Relaxed surfaces of Be13N2C5 (I-4m2)

Miller indices refer to the conventional cell with roughly a = 3.0 Å, c = 29.3 Å. A slab's termination, or an adsorbate's site, needn't be the most stable one. Unless it was free, the lattice is the bulk crystal's, which may come from another functional.

A (107) slab (65 Be, 25 C and 10 N atoms), relaxed in r2SCAN with the first 33 atoms held:
100
Lattice="3.0163 0 0 -1.5081 18.2446 0 0 0 24.6479" pbc="T T F"
Be 1.508 0.835 10.518
Be 1.508 6.04 10.513
Be 1.508 11.251 10.511
Be 0 13.794 10.466
Be 1.508 16.456 10.506
Be 0 3.497 10.558
Be 0 10.221 11.63
Be 1.508 7.773 11.742
Be 1.508 12.961 11.725
Be 0 15.571 11.727
Be 1.508 2.584 11.759
Be 1.508 18.219 11.757
Be 0 5.324 11.854
N 1.508 5.995 12.33
C 1.508 11.185 12.314
C 0 13.823 12.337
C 1.508 0.849 12.378
C 0 3.487 12.4
N 0 8.677 12.384
C 1.508 16.459 12.357
Be 0 12.048 12.926
Be 0 1.752 13.018
Be 1.508 4.294 12.973
Be 1.508 9.505 12.971
Be 1.508 14.711 12.966
Be 0 17.334 12.978
Be 0 8.476 14.09
Be 1.508 0.839 14.22
Be 1.508 6.027 14.202
Be 1.508 11.215 14.185
Be 0 13.826 14.187
Be 1.508 16.473 14.217
Be 0 3.579 14.314
Be 1.508 0.859 6.846
Be 0 13.799 6.849
Be 1.508 16.469 6.831
Be 0 3.494 6.881
Be 1.508 6.09 6.883
Be 0 8.797 7.164
C 0 1.719 7.327
Be 1.508 11.021 7.289
C 1.508 14.65 7.293
C 0 17.313 7.312
C 1.508 4.361 7.357
C 0 6.992 7.404
N 0 12.102 7.417
N 1.508 9.432 7.537
Be 1.508 2.594 7.983
Be 0 5.245 8.032
Be 1.508 7.737 8.046
Be 1.508 13.002 8.02
Be 0 15.58 7.953
Be 1.508 18.219 7.967
Be 0 11.974 9.216
Be 0 1.735 9.279
Be 1.508 4.334 9.284
Be 1.508 14.713 9.265
Be 0 17.338 9.255
Be 0 7.038 9.412
Be 1.508 9.422 9.397
C 1.508 12.92 9.814
C 0 15.554 9.834
C 1.508 2.593 9.864
C 0 5.241 9.893
N 1.508 7.731 9.869
N 0 10.421 9.933
C 1.508 18.194 9.852
N 1.508 4.278 14.643
C 0 1.742 14.829
C 1.508 9.441 14.769
C 0 12.074 14.793
C 1.508 14.703 14.812
C 0 17.336 14.833
N 0 6.936 14.865
Be 1.508 2.691 15.415
Be 1.508 7.737 15.445
Be 0 10.287 15.386
Be 1.508 12.955 15.43
Be 0 15.593 15.445
Be 0 0.022 15.479
Be 0 6.655 16.6
Be 0 1.892 16.716
Be 1.508 9.445 16.699
Be 0 12.057 16.701
Be 1.508 14.714 16.733
Be 0 17.362 16.743
N 1.508 2.501 17.157
C 1.508 7.687 17.277
C 0 10.306 17.313
C 1.508 12.939 17.331
Be 1.508 4.107 17.391
C 0 15.58 17.353
C 1.508 18.24 17.366
N 0 5.21 17.616
Be 1.508 0.913 17.75
Be 0 8.506 17.736
Be 1.508 11.177 17.804
Be 0 13.812 17.814
Be 1.508 16.475 17.839
Be 1.508 6.06 17.944

A (001) slab (26 Be, 10 C and 4 N atoms), relaxed in r2SCAN:
40
Lattice="4.2657 0 0 0 4.2657 0 0 0 28.3" pbc="T T F"
Be 0 0 7.081
N 0.975 0.975 7.845
N 3.291 3.291 7.845
Be 2.133 2.133 8.571
Be 2.133 0 8.673
Be 0 2.133 8.673
Be 0 0 8.975
C 3.175 1.09 9.82
C 1.091 3.175 9.82
Be 2.133 0 10.884
Be 0 2.133 10.882
Be 2.133 2.133 10.874
Be 0 0 10.982
C 1.062 1.063 11.989
C 3.203 3.203 11.989
Be 0 0 13.093
Be 2.133 0 13.067
Be 0 2.133 13.058
Be 2.133 2.133 13.06
C 3.197 1.066 14.15
C 1.069 3.199 14.15
Be 0 0 15.242
Be 2.133 0 15.24
Be 0 2.133 15.207
Be 2.133 2.133 15.233
C 1.062 1.07 16.311
C 3.203 3.196 16.311
Be 0 2.133 17.318
Be 0 0 17.418
Be 2.133 0 17.426
Be 2.133 2.133 17.416
C 3.175 1.042 18.48
C 1.091 3.223 18.48
Be 0 2.133 19.325
Be 0 0 19.628
Be 2.133 2.133 19.627
Be 2.133 0 19.729
N 0.975 1.158 20.455
N 3.291 3.108 20.455
Be 0 2.133 21.219

A (105) slab (52 Be, 20 C and 8 N atoms), relaxed in r2SCAN with the first 32 atoms held:
80
Lattice="3.0163 0 0 -1.5081 16.6817 0 0 0 24.8415" pbc="T T F"
Be 0 8.823 10.344
N 0 12.217 10.374
Be 0 15.631 10.413
Be 1.508 6.099 10.655
N 1.508 9.557 10.716
Be 1.508 13.123 10.833
Be 0 3.517 11.037
C 0 7.086 11.155
Be 1.508 0.894 11.398
C 1.508 4.474 11.522
Be 1.508 7.969 11.602
Be 1.508 14.993 11.781
C 0 1.864 11.89
Be 0 5.461 12.022
Be 0 12.27 12.091
C 0 15.937 12.259
Be 1.508 2.822 12.375
Be 1.508 9.864 12.563
C 1.508 13.324 12.625
Be 0 0.225 12.75
Be 0 7.459 13.035
N 0 10.854 13.064
Be 0 14.268 13.104
Be 1.508 4.735 13.345
N 1.508 8.193 13.407
Be 1.508 11.76 13.523
Be 0 2.153 13.727
C 0 5.723 13.846
Be 0 16.212 14.089
C 1.508 3.11 14.212
Be 1.508 6.606 14.293
Be 1.508 13.63 14.471
Be 0 14.979 6.812
C 1.508 15.902 7.189
Be 1.508 0.105 7.604
Be 1.508 12.377 7.691
N 0 13.431 7.671
Be 0 10.179 7.883
Be 1.508 7.473 8.028
Be 1.508 14.429 8.137
N 1.508 10.85 8.159
Be 0 4.936 8.418
C 0 8.438 8.402
Be 1.508 2.386 8.772
C 1.508 5.847 8.761
Be 1.508 9.282 8.914
Be 1.508 16.357 9.024
C 0 3.255 9.133
Be 0 6.831 9.308
C 1.508 0.654 9.413
Be 0 13.634 9.451
Be 1.508 4.227 9.658
C 1.508 14.68 9.915
Be 0 1.604 9.996
Be 1.508 11.145 10.001
C 0 0.502 14.565
Be 0 4.11 14.723
Be 0 10.899 14.823
C 0 14.579 14.922
Be 1.508 1.475 15.072
C 1.508 11.942 15.376
Be 1.508 15.549 15.44
Be 1.508 8.397 15.52
Be 0 6.15 15.702
N 0 9.524 15.833
Be 0 12.9 15.837
N 1.508 6.801 15.977
Be 1.508 3.423 16.111
Be 1.508 10.29 16.134
Be 0 0.811 16.473
C 0 4.383 16.587
Be 1.508 5.351 16.833
Be 0 14.881 16.821
C 1.508 1.766 16.95
Be 1.508 12.453 17.236
Be 0 2.712 17.312
C 1.508 15.859 17.308
C 0 13.279 17.649
Be 1.508 0.093 17.666
Be 1.508 14.206 18.085

A (103) slab (52 Be, 20 C and 8 N atoms), relaxed in r2SCAN with the first 34 atoms held:
80
Lattice="3.0163 0 0 -1.5081 15.5527 0 0 0 26.0733" pbc="T T F"
Be 0 8.49 10.706
N 0 13.981 10.799
Be 1.508 3.883 10.882
Be 1.508 14.953 11.095
C 0 4.925 11.198
Be 0 10.633 11.357
Be 1.508 5.951 11.51
N 1.508 11.42 11.597
Be 0 1.406 11.705
C 1.508 2.418 12.012
Be 1.508 8.004 12.134
Be 0 3.459 12.329
C 0 9.063 12.457
Be 0 14.33 12.482
Be 1.508 10.01 12.744
C 1.508 15.461 12.826
Be 0 5.527 12.958
Be 1.508 0.921 13.133
C 1.508 6.553 13.27
Be 1.508 12.043 13.362
Be 0 7.612 13.592
N 0 13.104 13.685
Be 1.508 3.006 13.767
Be 1.508 14.076 13.981
C 0 4.047 14.084
Be 0 9.755 14.243
Be 1.508 5.074 14.396
N 1.508 10.543 14.483
Be 0 0.529 14.591
C 1.508 1.541 14.898
Be 1.508 7.127 15.02
Be 0 2.582 15.215
C 0 8.186 15.342
Be 0 13.453 15.368
Be 1.508 0.528 6.806
C 0 1.499 7.023
Be 1.508 2.44 7.283
N 0 14.704 7.922
Be 1.508 4.851 8.007
Be 1.508 13.682 8.12
Be 0 0.217 8.209
C 0 5.778 8.288
Be 1.508 6.694 8.58
Be 0 11.567 8.707
Be 0 2.256 8.754
N 1.508 12.268 8.86
C 1.508 3.272 8.983
Be 1.508 8.991 9.326
Be 0 4.316 9.384
C 0 9.951 9.537
Be 0 15.214 9.642
C 0 0.763 9.921
Be 1.508 10.886 9.895
Be 0 6.412 10.029
Be 1.508 1.794 10.228
C 1.508 7.462 10.273
Be 1.508 12.877 10.625
Be 1.508 9.154 15.604
C 1.508 14.577 15.747
Be 0 4.69 15.906
Be 1.508 0.043 16.048
C 1.508 5.691 16.146
Be 0 6.777 16.494
Be 1.508 11.119 16.502
N 0 12.287 16.608
Be 1.508 2.183 16.726
Be 1.508 13.079 16.772
C 0 3.186 17.077
Be 0 8.953 17.089
N 1.508 9.655 17.223
Be 1.508 4.255 17.368
Be 1.508 15.346 17.486
C 1.508 0.683 17.772
Be 1.508 6.381 17.976
Be 0 1.628 18.068
C 0 7.423 18.259
Be 1.508 8.401 18.338
Be 0 4.042 18.839
C 1.508 4.935 19.071
Be 0 5.941 19.33
